Relaxed crystal structures

Mg4TeS3 (Pm-3m), relaxed in HSE06:
{"group": "Pm-3m", "cell": {"a": 5.415}, "sites": [["Mg", "1a", 0, 0, 0], ["Mg", "3c", 0, 0.5, 0.5], ["Te", "1b", 0.5, 0.5, 0.5], ["S", "3d", 0.5, 0, 0]]}

Ca4SeS3 (Pm-3m), relaxed in HSE06:
{"group": "Pm-3m", "cell": {"a": 5.761}, "sites": [["Ca", "1a", 0, 0, 0], ["Ca", "3c", 0, 0.5, 0.5], ["Se", "1b", 0.5, 0.5, 0.5], ["S", "3d", 0.5, 0, 0]]}

Ca4TeS3 (Pm-3m), relaxed in HSE06:
{"group": "Pm-3m", "cell": {"a": 5.898}, "sites": [["Ca", "1a", 0, 0, 0], ["Ca", "3c", 0, 0.5, 0.5], ["Te", "1b", 0.5, 0.5, 0.5], ["S", "3d", 0.5, 0, 0]]}
